Relaxed structures: InPd4Sb3

Films of InPd4Sb3 with (010) faces were cut to different thicknesses. Each has the bulk's composition, and bare surfaces. Indices refer to the conventional cell of the ordered crystal (Imm2). The in-plane lattice was held at the bulk's, and all atoms relaxed.

The (010) surface of InPd4Sb3 (Imm2), 5.6 Å film, relaxed in r2SCAN:
8
Lattice="4.0739 0 0 0 7.0483 0 0 0 18.3748" pbc="T T F"
Sb 0 4.813 6.628
Pd 2.037 3.569 7.743
Pd 0 0.07 7.834
Sb 0 2.443 9.187
In 2.037 5.906 9.187
Pd 0 0.07 10.541
Pd 2.037 3.569 10.632
Sb 0 4.813 11.746

The (010) surface of InPd4Sb3 (Imm2), 5.6 Å film, relaxed in PBEsol:
8
Lattice="4.0622 0 0 0 7.0228 0 0 0 18.3748" pbc="T T F"
Sb 0 4.794 6.685
Pd 0 0.08 7.843
Pd 2.031 3.545 7.77
Sb 0 2.423 9.187
In 2.031 5.899 9.187
Pd 0 0.08 10.531
Pd 2.031 3.545 10.605
Sb 0 4.794 11.69

The (010) surface of InPd4Sb3 (Imm2), 11.2 Å film, relaxed in PBEsol:
16
Lattice="4.0622 0 0 0 7.0228 0 0 0 23.9618" pbc="T T F"
Sb 0 4.847 6.643
Pd 2.031 3.598 7.782
Pd 0 0.068 7.895
Sb 0 2.408 9.097
In 2.031 5.915 9.193
Pd 0 0.128 10.632
Pd 2.031 3.477 10.574
Sb 0 4.719 11.846
Sb 2.031 1.208 12.116
Pd 2.031 3.639 13.33
Pd 0 6.989 13.388
In 0 2.404 14.769
Sb 2.031 5.92 14.865
Pd 2.031 3.579 16.067
Pd 0 0.087 16.179
Sb 2.031 1.336 17.318

The (010) surface of InPd4Sb3 (Imm2), 16.8 Å film, relaxed in r2SCAN:
24
Lattice="4.0739 0 0 0 7.0483 0 0 0 29.5488" pbc="T T F"
Sb 0 4.889 6.487
Pd 2.037 3.641 7.68
Pd 0 0.084 7.795
Sb 0 2.437 9.023
In 2.037 5.942 9.088
Pd 2.037 3.506 10.528
Pd 0 0.134 10.578
Sb 0 4.731 11.804
Sb 2.037 1.23 12.072
Pd 2.037 3.622 13.35
Pd 0 7.028 13.371
In 0 2.416 14.774
Sb 2.037 5.903 14.774
Pd 2.037 3.622 16.199
Pd 0 7.028 16.178
Sb 2.037 1.23 17.477
Sb 0 4.731 17.745
Pd 0 0.134 18.971
Pd 2.037 3.506 19.021
Sb 0 2.437 20.526
In 2.037 5.942 20.461
Pd 0 0.084 21.754
Pd 2.037 3.641 21.868
Sb 0 4.889 23.062

The (010) surface of InPd4Sb3 (Imm2), 16.8 Å film, relaxed in PBEsol:
24
Lattice="4.0622 0 0 0 7.0228 0 0 0 29.5488" pbc="T T F"
Sb 0 4.864 6.636
Pd 2.031 3.606 7.787
Pd 0 0.093 7.894
Sb 0 2.424 9.119
In 2.031 5.925 9.178
Pd 0 0.124 10.647
Pd 2.031 3.506 10.593
Sb 0 4.716 11.873
Sb 2.031 1.227 12.091
Pd 2.031 3.609 13.37
Pd 0 7.012 13.393
In 0 2.409 14.774
Sb 2.031 5.887 14.774
Pd 2.031 3.609 16.179
Pd 0 7.012 16.156
Sb 2.031 1.227 17.457
Sb 0 4.716 17.675
Pd 0 0.124 18.902
Pd 2.031 3.506 18.955
Sb 0 2.424 20.429
In 2.031 5.925 20.371
Pd 0 0.093 21.655
Pd 2.031 3.606 21.762
Sb 0 4.864 22.913
